Relaxed structures: Fm-3m Li2Te(111) on P63/mmc MoSe2(0001)

4 cells of Li2Te(111) on 7 of MoSe2(0001), with [1-10] along [5-4-10]; the film is strained by −4.5% and −4.5% in the plane and +2.1% along its normal. The learned potential PET-MAD placed the film on the substrate, for up to three pairs of terminations. DFT then relaxed up to 6 Å on each side of the interface, with the rest of the substrate held and the rest of the film rigid, and the same atoms of each slab alone.

The interface (40 Li, 28 Mo, 56 Se and 20 Te atoms), relaxed in r2SCAN+rVV10:
144
Lattice="-1.655 8.5995 0 -6.6199 -5.733 0 0 0 56" pbc="T T F"
Se -6.615 -1.911 6.649
Se -3.305 -1.911 6.649
Se -4.96 0.955 6.649
Se -1.65 0.955 6.649
Se -6.615 3.822 6.649
Se -3.305 3.822 6.649
Se -1.65 6.688 6.649
Mo -6.617 -3.823 8.303
Mo -4.962 -0.956 8.303
Mo -1.652 -0.956 8.303
Mo -6.617 1.91 8.303
Mo -3.307 1.91 8.303
Mo -4.962 4.777 8.303
Mo -1.652 4.777 8.303
Se -6.617 -1.912 9.952
Se -3.307 -1.912 9.952
Se -4.962 0.954 9.952
Se -1.653 0.954 9.952
Se -6.617 3.821 9.952
Se -3.308 3.821 9.952
Se -1.653 6.687 9.952
Se -6.62 -3.822 13.237
Se -4.965 -0.955 13.237
Se -1.655 -0.956 13.237
Se -6.62 1.911 13.237
Se -3.31 1.911 13.237
Se -4.965 4.777 13.237
Se -1.655 4.777 13.237
Mo -6.62 -1.911 14.896
Mo -3.31 -1.911 14.896
Mo -4.965 0.956 14.896
Mo -1.655 0.955 14.896
Mo -6.62 3.822 14.896
Mo -3.31 3.822 14.896
Mo -1.655 6.689 14.896
Se -6.62 -3.822 16.556
Se -4.965 -0.955 16.556
Se -1.655 -0.956 16.556
Se -6.62 1.911 16.556
Se -3.31 1.911 16.556
Se -4.965 4.777 16.556
Se -1.655 4.777 16.556
Se -6.62 -1.911 19.8
Se -3.31 -1.911 19.8
Se -4.965 0.956 19.8
Se -1.655 0.955 19.8
Se -6.62 3.822 19.8
Se -3.31 3.822 19.8
Se -1.655 6.689 19.8
Mo -6.62 -3.822 21.459
Mo -4.965 -0.955 21.459
Mo -1.655 -0.956 21.459
Mo -6.62 1.911 21.459
Mo -3.31 1.911 21.459
Mo -4.965 4.777 21.459
Mo -1.655 4.777 21.459
Se -6.62 -1.911 23.119
Se -3.31 -1.911 23.119
Se -4.965 0.956 23.119
Se -1.655 0.955 23.119
Se -6.62 3.822 23.119
Se -3.31 3.822 23.119
Se -1.655 6.689 23.119
Se -6.628 -3.824 26.338
Se -4.968 -0.964 26.342
Se -1.653 -0.958 26.34
Se -6.616 1.903 26.328
Se -3.309 1.912 26.338
Se -4.963 4.779 26.329
Se -1.65 4.775 26.348
Mo -6.618 -1.921 28.007
Mo -3.309 -1.915 27.993
Mo -1.661 0.949 27.997
Mo -4.96 0.951 27.989
Mo -6.621 3.815 27.977
Mo -3.316 3.824 27.994
Mo -1.648 6.69 27.995
Se -6.606 1.914 29.637
Se -4.979 4.773 29.64
Se -6.618 -3.843 29.65
Se -4.962 -0.959 29.658
Se -1.65 -0.962 29.658
Se -3.316 1.92 29.653
Se -1.656 4.779 29.657
Li -4.048 -2.007 32.428
Li -0.722 0.881 32.427
Li -1.568 5.148 32.431
Li -4.879 2.281 32.462
Te -6.521 -2.47 33.329
Te -3.209 0.376 33.306
Te -7.374 1.814 33.333
Te -4.041 4.674 33.329
Li -5.697 -0.086 34.355
Li -2.382 2.766 34.354
Li -6.53 4.207 34.355
Li -3.226 7.066 34.362
Li -6.525 -2.481 36.149
Li -3.217 0.379 36.143
Li -4.043 4.676 36.15
Li -7.362 1.815 36.151
Te -5.699 -0.092 37.161
Te -2.388 2.768 37.161
Te -6.527 4.205 37.162
Te -3.221 7.069 37.165
Li -4.045 -2.005 38.157
Li -0.735 0.861 38.157
Li -4.872 2.295 38.157
Li -1.562 5.161 38.157
Li -5.698 -0.094 39.981
Li -2.389 2.773 39.981
Li -6.526 4.206 39.981
Li -3.216 7.072 39.981
Te -4.044 -2.005 40.98
Te -0.734 0.861 40.98
Te -4.871 2.295 40.98
Te -1.561 5.161 40.98
Li -6.527 -2.483 41.979
Li -3.217 0.384 41.979
Li -7.355 1.817 41.979
Li -4.045 4.683 41.979
Li -4.044 -2.005 43.802
Li -0.734 0.862 43.802
Li -4.871 2.295 43.802
Li -1.561 5.161 43.802
Te -6.526 -2.483 44.802
Te -3.216 0.383 44.802
Te -7.354 1.817 44.802
Te -4.044 4.683 44.802
Li -5.699 -0.095 45.798
Li -2.389 2.771 45.798
Li -6.527 4.204 45.798
Li -3.217 7.071 45.798
Li -6.52 -2.481 47.586
Li -3.21 0.385 47.586
Li -7.347 1.818 47.586
Li -4.037 4.685 47.586
Te -5.694 -0.095 48.619
Te -2.384 2.771 48.619
Te -6.521 4.204 48.619
Te -3.211 7.071 48.619
Li -4.038 -2.006 49.41
Li -0.728 0.86 49.41
Li -4.866 2.293 49.41
Li -1.556 5.16 49.41

The strained slab of Fm-3m Li2Te(111) alone (40 Li and 20 Te atoms), relaxed in r2SCAN+rVV10:
60
Lattice="-1.655 8.5995 0 -6.6199 -5.733 0 0 0 30.24" pbc="T T F"
Li -4.045 -2.01 6.704
Li -0.735 0.856 6.704
Li -4.873 2.289 6.704
Li -1.563 5.156 6.704
Te -6.527 -2.489 7.496
Te -3.217 0.378 7.496
Te -7.354 1.811 7.496
Te -4.045 4.677 7.496
Li -5.698 -0.101 8.528
Li -2.388 2.765 8.528
Li -6.526 4.198 8.528
Li -3.216 7.065 8.528
Li -6.528 -2.489 10.313
Li -3.219 0.378 10.313
Li -7.356 1.811 10.313
Li -4.046 4.677 10.313
Te -5.701 -0.101 11.315
Te -2.391 2.765 11.315
Te -6.529 4.199 11.315
Te -3.219 7.065 11.315
Li -4.046 -2.013 12.283
Li -0.736 0.854 12.283
Li -4.873 2.287 12.283
Li -1.563 5.154 12.283
Li -5.699 -0.101 14.107
Li -2.389 2.765 14.107
Li -6.527 4.198 14.107
Li -3.217 7.065 14.107
Te -4.045 -2.013 15.106
Te -0.735 0.854 15.106
Te -4.872 2.287 15.106
Te -1.562 5.154 15.106
Li -6.528 -2.49 16.105
Li -3.218 0.376 16.105
Li -7.355 1.809 16.105
Li -4.046 4.676 16.105
Li -4.045 -2.012 17.928
Li -0.734 0.854 17.928
Li -4.872 2.287 17.928
Li -1.562 5.154 17.928
Te -6.527 -2.491 18.928
Te -3.217 0.376 18.928
Te -7.355 1.809 18.928
Te -4.045 4.676 18.928
Li -5.7 -0.103 19.924
Li -2.39 2.764 19.924
Li -6.528 4.197 19.924
Li -3.218 7.063 19.924
Li -6.52 -2.489 21.712
Li -3.211 0.378 21.712
Li -7.348 1.811 21.712
Li -4.038 4.677 21.712
Te -5.695 -0.103 22.745
Te -2.385 2.764 22.745
Te -6.522 4.197 22.745
Te -3.212 7.063 22.745
Li -4.039 -2.014 23.536
Li -0.729 0.853 23.536
Li -4.867 2.286 23.536
Li -1.557 5.152 23.536
